Relaxed point defects in Mo2SeTe3 (P63/mmc)

Each is one defect in a periodic cell, named by the atoms that it adds and removes. Nearby atoms may have rearranged, and its site needn't be the most stable one. Unless it was free, the lattice is the bulk crystal's, which may come from another functional.

One Mo vacancy (Mo23Se12Te36, charge -4), relaxed in r2SCAN+rVV10:
71
Lattice="10.4425 6.029 0 0 12.058 0 0 0 14.0264" pbc="T T T"
Te 3.431 4.021 1.692
Te 5.206 6.994 1.684
Te 1.752 7.086 1.688
Te 7.046 10.029 1.729
Te 5.158 13.03 1.687
Te 8.668 13.131 1.683
Te 1.578 1.036 1.811
Se 6.873 3.968 1.81
Se 3.529 10.035 1.802
Te -0.001 10.094 1.769
Se 0.049 4.14 1.861
Te 8.811 6.971 1.877
Mo 3.484 2.041 3.506
Mo 5.245 4.945 3.504
Mo 1.729 5.086 3.504
Mo 6.927 7.959 3.488
Mo 3.506 8.136 3.5
Mo 1.942 10.932 3.522
Mo 5.167 10.987 3.489
Mo 8.83 11.137 3.491
Mo 6.882 14.133 3.505
Mo 10.434 14.077 3.507
Mo 8.474 16.913 3.521
Te 1.535 1.038 5.097
Se 0.021 4.122 5.134
Se 3.567 10.018 5.204
Te 7.052 10.024 5.236
Se 6.861 16.014 5.21
Te 3.432 4.016 5.321
Te 8.711 6.934 5.285
Te 5.224 6.996 5.311
Te 1.758 7.084 5.316
Te 0.003 10.086 5.266
Te 5.174 13.012 5.312
Te 8.669 13.114 5.317
Te 0.008 2.006 8.705
Te 1.751 5.024 8.703
Te 5.216 5.03 8.719
Te 3.492 8.038 8.718
Te 1.747 11.068 8.694
Te 5.237 11.051 8.709
Te 8.703 11.056 8.702
Te 6.966 14.06 8.715
Te 8.726 17.085 8.7
Se 6.98 8.038 8.842
Se 3.476 14.051 8.842
Se 0.009 8.043 8.86
Mo 3.474 3.91 10.515
Mo 0.008 4.028 10.514
Mo 1.674 7.071 10.513
Mo 5.324 7.095 10.516
Mo 8.637 7.072 10.514
Mo 0.021 9.973 10.515
Mo 6.976 9.953 10.517
Mo 3.481 10.062 10.523
Mo 1.823 13.098 10.518
Mo 5.146 13.103 10.516
Mo 8.784 13.099 10.516
Mo 6.98 16.082 10.512
Se 0.008 8.042 12.17
Se 6.984 8.035 12.189
Se 3.481 14.057 12.186
Te 0.005 2.007 12.325
Te 1.754 5.025 12.325
Te 5.217 5.028 12.311
Te 3.495 8.032 12.316
Te 1.74 11.068 12.341
Te 5.24 11.052 12.328
Te 8.706 11.057 12.328
Te 6.966 14.062 12.315
Te 8.721 17.086 12.33

One Mo vacancy (Mo23Se12Te36, charge -1, atomic moments summing to 0.8 μB), relaxed in r2SCAN+rVV10:
71
Lattice="10.4425 6.029 0 0 12.058 0 0 0 14.0264" pbc="T T T"
Te 1.718 1.015 1.692
Te 3.46 4.031 1.692
Te 1.733 7.037 1.694
Te 5.2 7.035 1.701
Te 8.693 7.036 1.695
Te 6.954 10.058 1.695
Te 5.213 13.067 1.698
Te 8.688 13.06 1.694
Te 10.43 16.091 1.701
Se 6.946 4.021 1.86
Se 3.469 10.06 1.86
Se 10.435 10.052 1.862
Mo 3.463 2.019 3.506
Mo 1.671 5.001 3.506
Mo 5.262 4.989 3.505
Mo 8.623 4.999 3.505
Mo 6.949 8.044 3.504
Mo 3.46 8.118 3.505
Mo 10.426 8.11 3.505
Mo 1.789 11.032 3.505
Mo 5.152 11.025 3.505
Mo 8.754 11.021 3.504
Mo 6.951 14.139 3.505
Mo 10.431 14.071 3.503
Se 3.47 10.058 5.15
Se 10.435 10.052 5.148
Se 6.948 4.021 5.15
Te 1.717 1.015 5.318
Te 3.46 4.031 5.319
Te 1.731 7.04 5.316
Te 5.199 7.037 5.308
Te 8.691 7.036 5.315
Te 6.955 10.058 5.315
Te 5.214 13.066 5.311
Te 8.691 13.059 5.315
Te 10.428 16.09 5.307
Te 5.195 5.01 8.721
Te 1.734 5.135 8.738
Te 3.495 8.089 8.679
Te 5.308 11.044 8.715
Te 1.734 11.107 8.72
Te 7.027 13.993 8.72
Te 8.68 17.063 8.678
Se 6.905 7.998 8.842
Te 10.323 8.07 8.77
Te 8.987 10.857 8.801
Se 3.469 2.022 8.886
Se 0.015 8.092 8.853
Mo 1.76 1.079 10.517
Mo 3.459 3.97 10.515
Mo 8.497 6.99 10.519
Mo 5.236 7.07 10.516
Mo 1.706 7.219 10.513
Mo 6.992 9.874 10.517
Mo 3.516 10.077 10.515
Mo 5.188 13.086 10.516
Mo 8.868 13.071 10.514
Mo 6.984 16.037 10.516
Mo 10.426 16.05 10.515
Se 3.469 2.022 12.148
Se 6.903 7.998 12.192
Se 0.016 8.091 12.176
Te 8.978 10.86 12.235
Te 5.196 5.009 12.31
Te 1.716 5.129 12.271
Te 3.493 8.087 12.35
Te 10.321 8.066 12.267
Te 5.307 11.046 12.316
Te 1.735 11.105 12.311
Te 7.027 13.993 12.31
Te 8.68 17.059 12.354

One interstitial Se atom (Mo24Se13Te36, charge -2), loosely relaxed in r2SCAN+rVV10:
73
Lattice="10.4425 6.029 0 0 12.058 0 0 0 14.0264" pbc="T T T"
Se 5.222 3.016 -0.001
Te 1.735 1.009 1.78
Te 1.713 7.014 1.791
Te 5.193 7.003 1.8
Te 8.701 7.021 1.78
Te 6.92 10.046 1.799
Te 8.652 13.066 1.8
Te 10.42 16.091 1.783
Te 3.406 4.062 1.852
Te 5.222 12.979 1.857
Se 6.977 4.031 2.043
Se 3.472 10.037 1.961
Se 10.423 10.056 1.959
Mo 3.464 2.002 3.611
Mo 5.275 4.988 3.639
Mo 8.65 5.007 3.64
Mo 6.955 8.025 3.591
Mo 3.442 8.099 3.596
Mo 10.419 8.111 3.592
Mo 1.785 11.009 3.591
Mo 8.732 11.003 3.596
Mo 6.949 14.14 3.644
Mo 10.422 14.075 3.591
Mo 1.594 5.019 3.676
Mo 5.131 10.941 3.681
Se 6.961 4.026 5.288
Se 3.424 10.017 5.273
Se 10.386 10.028 5.27
Te 1.708 0.995 5.395
Te 3.443 4.023 5.415
Te 5.196 7.046 5.401
Te 8.698 7.042 5.413
Te 1.71 7.057 5.424
Te 6.959 10.016 5.422
Te 5.201 13.039 5.421
Te 8.693 13.049 5.405
Te 10.439 16.078 5.412
Te 0.006 2.012 8.613
Te 1.754 5.042 8.619
Te 5.245 5.052 8.602
Te 3.487 8.075 8.599
Te 1.747 11.048 8.609
Te 5.249 11.044 8.62
Te 8.736 11.035 8.597
Te 7.003 14.068 8.607
Te 8.738 17.096 8.628
Se 7.021 8.073 8.749
Se 3.484 14.065 8.734
Se 0.059 8.062 8.753
Mo 5.313 7.15 10.342
Mo 8.851 13.072 10.346
Mo 3.497 3.95 10.379
Mo 0.023 4.016 10.431
Mo 6.981 4.031 10.412
Mo 1.714 7.088 10.427
Mo 8.66 7.081 10.433
Mo 0.026 9.979 10.432
Mo 7.003 9.991 10.426
Mo 3.49 10.066 10.432
Mo 1.796 13.083 10.382
Mo 5.17 13.103 10.383
Se 3.468 14.058 11.979
Se 0.022 8.034 12.064
Se 6.973 8.054 12.062
Te 0.026 2 12.238
Te 1.793 5.024 12.223
Te 5.223 5.112 12.166
Te 3.524 8.045 12.226
Te 1.744 11.07 12.243
Te 5.252 11.087 12.222
Te 8.731 11.077 12.231
Te 7.039 14.028 12.17
Te 8.71 17.081 12.245

One interstitial Se atom (Mo24Se13Te36, charge -1, atomic moments summing to 0.8 μB), relaxed in r2SCAN+rVV10:
73
Lattice="10.4425 6.029 0 0 12.058 0 0 0 14.0264" pbc="T T T"
Te 1.729 1.048 1.777
Te 5.198 7.036 1.783
Te 1.712 7.055 1.788
Te 8.707 7.058 1.778
Te 6.936 10.078 1.773
Te 8.663 13.108 1.791
Te 10.425 16.127 1.786
Te 3.383 4.129 1.875
Se 3.468 10.066 1.941
Te 5.227 13.082 1.852
Se 10.422 10.097 1.962
Se 6.995 4.093 2.05
Mo 3.447 2.057 3.608
Mo 5.275 5.032 3.64
Mo 8.66 5.054 3.642
Mo 3.452 8.133 3.585
Mo 6.953 8.065 3.577
Mo 10.418 8.147 3.591
Mo 1.795 11.048 3.582
Mo 5.137 10.995 3.625
Mo 8.724 11.047 3.589
Mo 10.426 14.109 3.591
Mo 6.967 14.192 3.64
Mo 1.588 5.068 3.68
Se 3.449 10.061 5.249
Se 6.968 4.07 5.289
Se 10.377 10.067 5.268
Te 1.707 1.029 5.394
Te 3.439 4.067 5.421
Te 1.717 7.104 5.427
Te 5.203 7.085 5.399
Te 8.691 7.089 5.411
Te 0.005 10.087 5.404
Te 6.943 10.062 5.402
Te 5.201 13.079 5.397
Te 8.695 13.084 5.408
Te 1.75 5.006 8.616
Te 5.243 5.012 8.626
Te 3.503 8.029 8.623
Te 10.439 8.003 8.619
Te 1.754 11.001 8.611
Te 5.244 11.005 8.622
Te 8.728 10.988 8.595
Te 7.006 14.024 8.602
Te 8.737 17.06 8.63
Se 3.477 14.021 8.733
Se 0.068 8.024 8.755
Se 6.996 8.03 8.774
Mo 8.857 13.023 10.343
Mo 3.477 3.898 10.383
Mo 0.019 3.982 10.431
Mo 1.721 7.044 10.434
Mo 8.65 7.042 10.441
Mo 5.309 7.096 10.397
Mo 0.027 9.944 10.432
Mo 3.493 10.027 10.445
Mo 6.994 9.958 10.437
Mo 1.785 13.036 10.38
Mo 5.17 13.058 10.383
Mo 6.998 16.034 10.416
Se 3.45 13.998 11.972
Se 0.023 7.993 12.06
Se 6.977 8.024 12.082
Te 7.061 13.961 12.148
Te 0.021 1.963 12.235
Te 1.782 4.983 12.232
Te 5.216 5.008 12.17
Te 3.511 8.013 12.249
Te 1.738 11.032 12.245
Te 8.733 11.036 12.234
Te 5.248 11.055 12.239
Te 8.715 17.043 12.247
Se 5.222 3.016 14.025

One interstitial Te atom (Mo24Se12Te37, charge -2), relaxed in r2SCAN+rVV10:
73
Lattice="10.4425 6.029 0 0 12.058 0 0 0 14.0264" pbc="T T T"
Te 5.225 3.017 -0.001
Te 1.729 1.007 1.824
Te 1.695 7.008 1.827
Te 5.181 6.983 1.844
Te 8.694 7.012 1.815
Te 6.908 10.03 1.834
Te 8.626 13.065 1.843
Te 10.412 16.088 1.821
Te 3.362 4.064 1.958
Se 3.461 10.021 1.998
Se 10.403 10.053 1.995
Te 5.206 12.935 1.964
Se 6.963 4.022 2.115
Mo 6.948 8.016 3.625
Mo 3.424 8.09 3.632
Mo 10.406 8.108 3.629
Mo 1.778 11.001 3.628
Mo 8.714 10.992 3.632
Mo 10.41 14.07 3.625
Mo 3.437 1.985 3.684
Mo 1.549 5.024 3.734
Mo 5.269 4.985 3.707
Mo 8.645 5.005 3.687
Mo 5.117 10.894 3.742
Mo 6.945 14.135 3.714
Se 6.961 4.025 5.349
Se 3.4 9.998 5.321
Se 10.359 10.017 5.316
Te 1.68 0.98 5.441
Te 8.685 7.04 5.449
Te 5.184 7.051 5.441
Te 8.691 13.035 5.446
Te 10.43 16.07 5.442
Te 3.417 4.023 5.469
Te 1.692 7.06 5.467
Te 6.957 9.998 5.47
Te 5.189 13.014 5.476
Te 5.255 5.077 8.548
Te 0.016 2.021 8.581
Te 1.754 5.056 8.577
Te 3.487 8.093 8.552
Te 5.262 11.039 8.581
Te 8.753 11.03 8.555
Te 1.76 11.051 8.574
Te 7.028 14.068 8.553
Te 8.764 17.111 8.583
Se 0.086 8.073 8.706
Se 7.045 8.092 8.702
Se 3.484 14.065 8.674
Mo 3.5 3.955 10.309
Mo 7.008 4.048 10.339
Mo 5.327 7.196 10.281
Mo 1.801 13.086 10.337
Mo 5.176 13.106 10.316
Mo 8.896 13.066 10.289
Mo 0.034 4.021 10.398
Mo 1.731 7.098 10.39
Mo 8.668 7.09 10.395
Mo 0.039 9.982 10.393
Mo 7.021 10 10.39
Mo 3.498 10.074 10.397
Se 3.483 2.011 11.908
Se 0.042 8.037 12.028
Se 6.984 8.069 12.025
Te 5.238 5.156 12.059
Te 7.084 14.027 12.065
Te 0.034 2.004 12.202
Te 1.819 5.025 12.179
Te 3.536 8.06 12.188
Te 1.75 11.078 12.206
Te 5.264 11.108 12.178
Te 8.749 11.083 12.196
Te 8.716 17.084 12.198

One interstitial Te atom (Mo24Se12Te37, charge -1, atomic moments summing to 0.8 μB), relaxed in r2SCAN+rVV10:
73
Lattice="10.4425 6.029 0 0 12.058 0 0 0 14.0264" pbc="T T T"
Te 1.73 1.037 1.814
Te 1.701 7.035 1.824
Te 5.193 7.007 1.826
Te 8.705 7.042 1.805
Te 6.924 10.054 1.805
Te 8.646 13.095 1.834
Te 10.42 16.114 1.817
Te 3.355 4.123 1.968
Se 3.461 10.04 1.976
Se 10.409 10.083 1.998
Te 5.219 13.02 1.959
Se 6.989 4.075 2.12
Mo 6.951 8.045 3.609
Mo 3.44 8.112 3.619
Mo 10.411 8.131 3.624
Mo 1.79 11.03 3.614
Mo 8.711 11.023 3.623
Mo 10.422 14.095 3.622
Mo 3.427 2.034 3.672
Mo 5.275 5.021 3.704
Mo 8.663 5.044 3.685
Mo 1.553 5.063 3.737
Mo 5.128 10.939 3.682
Mo 6.971 14.179 3.704
Se 6.974 4.061 5.345
Se 3.429 10.032 5.293
Se 10.356 10.044 5.309
Te 1.691 1.005 5.433
Te 5.196 7.08 5.439
Te 8.686 7.076 5.447
Te 6.943 10.031 5.444
Te 0.005 10.071 5.435
Te 5.196 13.046 5.443
Te 8.7 13.063 5.442
Te 3.422 4.056 5.472
Te 1.707 7.097 5.467
Te 1.746 5.03 8.58
Te 5.249 5.044 8.58
Te 10.441 8.019 8.589
Te 3.501 8.06 8.58
Te 1.759 11.014 8.575
Te 5.248 11.011 8.584
Te 8.739 10.993 8.554
Te 7.022 14.034 8.551
Te 8.755 17.084 8.589
Se 0.089 8.046 8.714
Se 7.016 8.058 8.73
Se 3.471 14.03 8.678
Mo 3.474 3.912 10.319
Mo 5.316 7.152 10.34
Mo 1.782 13.046 10.338
Mo 8.892 13.027 10.285
Mo 5.17 13.07 10.32
Mo 0.024 3.995 10.399
Mo 1.734 7.068 10.4
Mo 8.655 7.06 10.408
Mo 0.034 9.96 10.399
Mo 3.494 10.045 10.414
Mo 7.005 9.979 10.402
Mo 7.018 16.056 10.351
Se 3.456 14.016 11.904
Se 0.035 8.007 12.025
Se 6.984 8.051 12.047
Te 5.226 5.07 12.064
Te 7.091 13.967 12.055
Te 0.025 1.977 12.205
Te 1.799 4.995 12.188
Te 3.52 8.036 12.219
Te 1.74 11.049 12.219
Te 5.253 11.083 12.196
Te 8.744 11.055 12.199
Te 8.714 17.054 12.208
Te 5.224 3.017 14.025

One interstitial Mo atom (Mo25Se12Te36, charge +4), relaxed in r2SCAN+rVV10:
73
Lattice="10.4425 6.029 0 0 12.058 0 0 0 14.0264" pbc="T T T"
Mo 0.006 12.057 -0.001
Te 1.715 1.006 1.835
Te 3.493 4.041 1.757
Te 1.749 7.01 1.755
Te 5.198 7.038 1.765
Te 8.719 7.017 1.833
Te 6.946 10.068 1.763
Te 8.691 13.042 1.759
Te 5.245 13.066 1.756
Te 10.424 16.102 1.838
Se 6.969 4.026 1.932
Se 10.44 10.038 1.929
Se 3.466 10.057 1.924
Mo 3.498 2.024 3.568
Mo 1.676 4.978 3.576
Mo 5.288 4.988 3.579
Mo 8.6 4.977 3.635
Mo -0.001 8.017 3.568
Mo 3.462 8.123 3.573
Mo 6.94 8.055 3.576
Mo 10.431 8.151 3.628
Mo 1.837 10.997 3.622
Mo 5.139 11.027 3.573
Mo 8.767 11.009 3.577
Mo 6.966 14.146 3.577
Se -0.001 4.048 5.246
Se 6.934 4.004 5.247
Se 3.498 10.038 5.248
Te 1.754 1.014 5.394
Te 3.482 4.027 5.376
Te 1.743 7.026 5.373
Te 5.2 7.039 5.37
Te 8.686 7.045 5.405
Te 0.001 10.031 5.397
Te 6.947 10.066 5.372
Te 5.227 13.064 5.373
Te 8.697 13.057 5.372
Te 0.005 2.025 8.626
Te 5.223 5.021 8.649
Te 1.763 11.04 8.62
Te 8.706 11.059 8.649
Te 8.695 17.07 8.629
Te 1.753 5.028 8.651
Te 3.503 8.019 8.651
Te 5.248 11.045 8.654
Te 6.968 14.057 8.65
Se 0.008 8.008 8.778
Se 6.951 8.046 8.776
Se 3.516 14.081 8.776
Mo 3.484 3.939 10.446
Mo 1.683 7.076 10.446
Mo 8.613 7.087 10.403
Mo 0.016 9.933 10.395
Mo 3.51 10.029 10.448
Mo 1.849 13.11 10.388
Mo 5.16 13.096 10.445
Mo 8.775 13.106 10.448
Mo 0.008 4.039 10.455
Mo 5.309 7.058 10.45
Mo 6.987 9.962 10.45
Mo 6.952 16.061 10.456
Se 0.01 8.047 12.095
Se 6.984 8.028 12.099
Se 3.48 14.058 12.091
Te 0.024 1.983 12.186
Te 1.73 11.068 12.188
Te 8.733 17.078 12.191
Te 1.759 5.042 12.263
Te 5.205 5.018 12.267
Te 3.503 8.016 12.262
Te 5.252 11.046 12.259
Te 8.701 11.074 12.268
Te 6.957 14.044 12.266

One interstitial Mo atom (Mo25Se12Te36, charge +2), relaxed in r2SCAN+rVV10:
73
Lattice="10.4425 6.029 0 0 12.058 0 0 0 14.0264" pbc="T T T"
Te 1.781 1.045 1.674
Se 6.8 3.929 1.745
Te 3.438 4.036 1.67
Te 5.222 6.998 1.666
Te 1.772 7.062 1.664
Te 8.664 7.051 1.686
Se 3.637 9.958 1.726
Te 6.993 10.065 1.664
Se 10.44 10.231 1.742
Te 5.212 13.019 1.664
Te 8.667 13.089 1.671
Te 10.423 16.025 1.676
Mo 0.004 2.485 3.488
Mo 5.229 4.957 3.488
Mo 1.672 5.052 3.489
Mo 0.005 7.985 3.49
Mo 3.523 8.094 3.488
Mo 6.909 8.071 3.487
Mo 2.166 10.808 3.487
Mo 5.195 10.988 3.488
Mo 8.765 11.075 3.488
Mo 0.019 12.051 3.488
Mo 3.53 14.091 3.49
Mo 6.9 14.11 3.489
Mo 8.295 16.843 3.487
Se 6.801 3.93 5.23
Se 3.637 9.958 5.249
Se 10.44 10.231 5.234
Te 1.779 1.045 5.305
Te 3.439 4.038 5.31
Te 5.221 6.999 5.31
Te 1.773 7.061 5.315
Te 8.662 7.052 5.289
Te 6.992 10.065 5.311
Te 5.213 13.019 5.314
Te 8.666 13.088 5.309
Te 10.423 16.027 5.303
Te 0.007 2.003 8.708
Te 1.753 5.027 8.712
Te 5.22 5.025 8.712
Te 3.493 8.03 8.713
Te 1.742 11.056 8.707
Te 5.237 11.051 8.712
Te 8.703 11.059 8.712
Te 6.969 14.06 8.711
Te 8.713 17.083 8.709
Se 0.007 8.04 8.867
Se 6.97 8.037 8.867
Se 3.486 14.066 8.867
Mo 3.489 3.944 10.514
Mo 0.006 4.019 10.512
Mo 1.685 7.071 10.512
Mo 5.295 7.066 10.514
Mo 8.648 7.068 10.514
Mo 0.01 9.977 10.513
Mo 3.486 10.048 10.513
Mo 6.974 9.973 10.514
Mo 1.81 13.095 10.513
Mo 5.165 13.097 10.512
Mo 8.773 13.098 10.514
Mo 6.967 16.076 10.513
Se 0.008 8.039 12.16
Se 6.971 8.036 12.162
Se 3.487 14.065 12.159
Te 0.008 2.004 12.318
Te 1.751 5.027 12.313
Te 5.22 5.025 12.315
Te 3.492 8.03 12.312
Te 1.741 11.056 12.319
Te 5.236 11.052 12.312
Te 8.704 11.058 12.314
Te 6.968 14.061 12.314
Te 8.712 17.082 12.318

One interstitial Mo atom (Mo25Se12Te36, charge +1, atomic moments summing to 0.9 μB), relaxed in r2SCAN+rVV10:
73
Lattice="10.4425 6.029 0 0 12.058 0 0 0 14.0264" pbc="T T T"
Se 6.788 3.921 1.748
Te 3.424 4.026 1.676
Se -0.001 4.214 1.749
Te 5.225 6.988 1.677
Te 1.774 7.068 1.674
Te 8.669 7.066 1.703
Te 0.043 10.01 1.685
Se 3.652 9.95 1.744
Te 7.001 10.068 1.677
Te 5.204 13.015 1.673
Te 1.787 13.053 1.682
Te 8.665 13.105 1.678
Mo 8.248 4.785 3.495
Mo 5.209 4.947 3.493
Mo 1.673 5.063 3.494
Mo 10.413 6.034 3.491
Mo 0 7.991 3.493
Mo 3.533 8.086 3.494
Mo 6.905 8.071 3.493
Mo 10.418 8.541 3.497
Mo 2.159 10.805 3.488
Mo 5.206 10.984 3.494
Mo 8.764 11.095 3.493
Mo 3.518 14.088 3.493
Mo 6.887 14.101 3.494
Se 6.787 3.92 5.24
Se 0 4.218 5.24
Se 3.646 9.954 5.242
Te 3.424 4.028 5.311
Te 5.224 6.989 5.311
Te 1.771 7.069 5.314
Te 8.67 7.068 5.28
Te 0.03 10.011 5.299
Te 6.999 10.069 5.311
Te 5.202 13.016 5.316
Te 1.779 13.064 5.303
Te 8.664 13.105 5.31
Te 0.01 2.003 8.701
Te 1.754 5.027 8.707
Te 5.221 5.024 8.705
Te 3.495 8.03 8.706
Te 1.745 11.055 8.701
Te 5.238 11.051 8.707
Te 8.705 11.059 8.705
Te 6.969 14.059 8.707
Te 8.716 17.083 8.701
Se 0.008 8.039 8.861
Se 6.972 8.036 8.862
Se 3.487 14.066 8.861
Mo 3.49 3.945 10.508
Mo 0.006 4.019 10.508
Mo 1.688 7.071 10.507
Mo 5.296 7.065 10.508
Mo 8.651 7.068 10.508
Mo 0.012 9.977 10.507
Mo 3.489 10.047 10.508
Mo 6.976 9.974 10.508
Mo 1.811 13.094 10.508
Mo 5.167 13.096 10.508
Mo 8.774 13.097 10.509
Mo 6.969 16.077 10.508
Se 0.009 8.039 12.154
Se 6.972 8.036 12.155
Se 3.487 14.065 12.154
Te 0.009 2.003 12.315
Te 1.752 5.027 12.31
Te 5.221 5.025 12.313
Te 3.494 8.03 12.31
Te 1.743 11.055 12.314
Te 5.238 11.051 12.31
Te 8.704 11.058 12.313
Te 6.968 14.061 12.311
Te 8.716 17.082 12.315

Se in place of one Mo atom (Mo23Se13Te36, charge +2), relaxed in r2SCAN+rVV10:
72
Lattice="10.4425 6.029 0 0 12.058 0 0 0 14.0264" pbc="T T T"
Te 1.724 7.037 1.646
Te 5.167 6.955 1.622
Te 1.841 12.838 1.639
Te 3.447 3.993 1.704
Te 6.949 10.051 1.687
Te 5.224 13.015 1.651
Te 8.654 13.123 1.675
Te 10.43 16.038 1.683
Se 10.334 10.245 1.829
Se 6.875 15.999 1.794
Se 3.543 9.94 1.856
Te 8.703 6.984 1.97
Se 0.911 2.512 3.524
Mo 5.287 4.97 3.492
Mo 1.651 5.102 3.508
Mo 0.004 8.025 3.501
Mo 3.471 8.003 3.498
Mo 6.756 8.041 3.485
Mo 1.882 10.875 3.502
Mo 5.175 11.002 3.503
Mo 8.7 11.139 3.507
Mo 3.544 13.978 3.504
Mo 6.889 14.126 3.499
Mo 8.534 16.83 3.475
Te 8.738 7.017 4.918
Se 3.543 9.933 5.146
Se 10.339 10.27 5.204
Se 6.891 16.021 5.186
Te 3.459 4 5.302
Te 6.949 10.037 5.314
Te 8.653 13.132 5.331
Te 10.415 16.054 5.305
Te 1.727 7.048 5.36
Te 5.176 6.959 5.358
Te 1.866 12.828 5.382
Te 5.234 13.018 5.353
Te 1.741 5.038 8.722
Te 5.214 5.04 8.726
Te 8.7 5.058 8.714
Te 3.481 8.043 8.724
Te 10.436 8.047 8.711
Te 1.731 11.068 8.728
Te 5.223 11.066 8.722
Te 8.691 11.074 8.718
Te 6.958 14.08 8.727
Se 3.476 2.024 8.88
Se 6.963 8.053 8.88
Se 10.435 14.087 8.887
Mo 1.797 1.059 10.526
Mo 3.478 3.96 10.526
Mo 6.963 4.044 10.529
Mo 1.675 7.085 10.526
Mo 5.286 7.083 10.528
Mo 8.64 7.09 10.528
Mo 6.963 9.99 10.525
Mo 3.478 10.059 10.525
Mo 10.435 10.06 10.524
Mo 5.154 13.112 10.526
Mo 8.758 13.109 10.528
Mo 10.43 16.028 10.531
Se 3.475 2.024 12.172
Se 6.963 8.055 12.175
Se 10.436 14.084 12.168
Te 1.739 5.038 12.326
Te 5.209 5.04 12.326
Te 8.698 5.065 12.344
Te 3.478 8.045 12.327
Te 10.438 8.05 12.338
Te 1.734 11.071 12.324
Te 5.225 11.065 12.326
Te 8.692 11.071 12.332
Te 6.957 14.078 12.324

Se in place of one Mo atom (Mo23Se13Te36, charge -2), relaxed in r2SCAN+rVV10:
72
Lattice="10.4425 6.029 0 0 12.058 0 0 0 14.0264" pbc="T T T"
Te 1.729 1.01 1.688
Te 3.478 4.024 1.706
Te 1.74 7.035 1.698
Te 5.209 7.035 1.698
Te 8.708 7.036 1.688
Te 6.956 10.052 1.707
Te 5.222 13.065 1.703
Te 8.694 13.066 1.701
Te 10.439 16.087 1.703
Se 6.959 4.027 1.865
Se 10.439 10.05 1.862
Se 3.474 10.053 1.863
Mo 3.472 2.007 3.51
Mo 1.675 4.995 3.507
Mo 5.279 4.996 3.51
Mo 8.637 5.003 3.509
Mo 6.958 8.032 3.505
Mo 3.473 8.112 3.508
Mo 10.438 8.105 3.507
Mo 1.798 11.03 3.508
Mo 5.154 11.022 3.507
Mo 8.759 11.024 3.509
Mo 6.959 14.143 3.509
Mo 10.438 14.07 3.509
Se 6.963 4.028 5.154
Se 10.441 10.048 5.153
Se 3.475 10.053 5.153
Te 1.727 1.008 5.329
Te 3.476 4.027 5.313
Te 1.739 7.034 5.317
Te 5.212 7.038 5.316
Te 8.707 7.039 5.326
Te 6.955 10.05 5.308
Te 5.224 13.063 5.316
Te 8.695 13.066 5.318
Te 10.438 16.088 5.313
Te 8.488 11.055 8.62
Te 0.011 1.954 8.709
Te 1.937 5.003 8.658
Te 5.294 5.035 8.675
Te 3.504 8.03 8.71
Te 1.727 11.043 8.707
Te 5.172 11.068 8.678
Te 6.947 14.079 8.71
Te 8.743 17.076 8.701
Se 0.002 8.003 8.877
Se 6.965 8.021 8.881
Se 3.483 14.049 8.879
Mo 3.645 3.94 10.519
Mo 5.297 7.039 10.519
Mo 8.618 7.017 10.516
Mo 1.745 7.069 10.519
Mo 0.014 9.952 10.519
Mo 3.484 10.047 10.521
Mo 6.819 9.955 10.521
Se 10.4 10.947 10.519
Mo 1.84 13.036 10.52
Mo 5.157 13.086 10.519
Mo 8.695 13.097 10.519
Mo 6.997 16.083 10.519
Se 0.002 8.003 12.161
Se 6.967 8.018 12.157
Se 3.483 14.049 12.158
Te 0.009 1.96 12.325
Te 3.504 8.028 12.329
Te 1.727 11.04 12.332
Te 6.948 14.079 12.329
Te 8.746 17.081 12.335
Te 1.937 5.006 12.382
Te 5.295 5.034 12.363
Te 5.172 11.07 12.362
Te 8.488 11.053 12.419

Se in place of one Mo atom (Mo23Se13Te36, charge +1, atomic moments summing to 0.6 μB), loosely relaxed in r2SCAN+rVV10:
72
Lattice="10.4425 6.029 0 0 12.058 0 0 0 14.0264" pbc="T T T"
Te 5.163 6.965 1.643
Te 3.43 3.986 1.712
Te 8.609 6.949 1.727
Te 1.722 7.035 1.671
Te 6.969 10.041 1.707
Te 1.81 12.861 1.675
Te 5.221 13.018 1.669
Te 8.663 13.126 1.67
Te 10.431 16.07 1.712
Se 6.874 16.019 1.802
Se 3.542 9.955 1.856
Se 10.341 10.218 1.863
Mo 5.261 4.96 3.494
Mo 1.654 5.088 3.527
Mo 3.474 8.03 3.506
Mo 6.835 7.996 3.476
Mo 1.897 10.89 3.521
Mo 5.176 10.993 3.508
Mo 8.711 11.154 3.518
Mo 3.533 13.986 3.522
Mo 6.906 14.132 3.497
Mo 10.433 14.06 3.507
Mo 8.525 16.931 3.472
Se 0.85 2.474 3.588
Te 8.75 7.015 5.032
Se 6.896 3.981 5.168
Se 3.555 9.943 5.168
Se 10.344 10.293 5.238
Te 3.459 4.002 5.319
Te 5.195 6.969 5.337
Te 6.971 10.013 5.297
Te 5.256 13.019 5.343
Te 8.657 13.144 5.344
Te 10.405 16.088 5.289
Te 1.731 7.064 5.355
Te 1.9 12.832 5.427
Te 1.741 5.035 8.716
Te 5.213 5.038 8.717
Te 8.697 5.048 8.706
Te 3.482 8.039 8.72
Te 10.435 8.044 8.706
Te 1.732 11.061 8.721
Te 5.225 11.06 8.716
Te 8.69 11.07 8.711
Te 6.957 14.075 8.72
Se 3.477 2.02 8.873
Se 6.96 8.047 8.874
Se 10.435 14.081 8.876
Mo 1.797 1.052 10.515
Mo 3.478 3.956 10.519
Mo 6.959 4.036 10.52
Mo 1.674 7.081 10.52
Mo 5.283 7.076 10.522
Mo 8.639 7.081 10.522
Mo 6.964 9.986 10.52
Mo 3.478 10.056 10.521
Mo 10.434 10.058 10.517
Mo 5.153 13.107 10.52
Mo 8.76 13.105 10.52
Mo 10.432 16.021 10.519
Se 3.472 2.018 12.165
Se 6.96 8.049 12.168
Se 10.436 14.082 12.164
Te -0.001 2.016 12.328
Te 1.738 5.034 12.321
Te 5.208 5.034 12.323
Te 8.701 5.044 12.33
Te 3.477 8.041 12.323
Te 1.731 11.069 12.32
Te 5.224 11.061 12.323
Te 8.693 11.069 12.327
Te 6.957 14.073 12.319
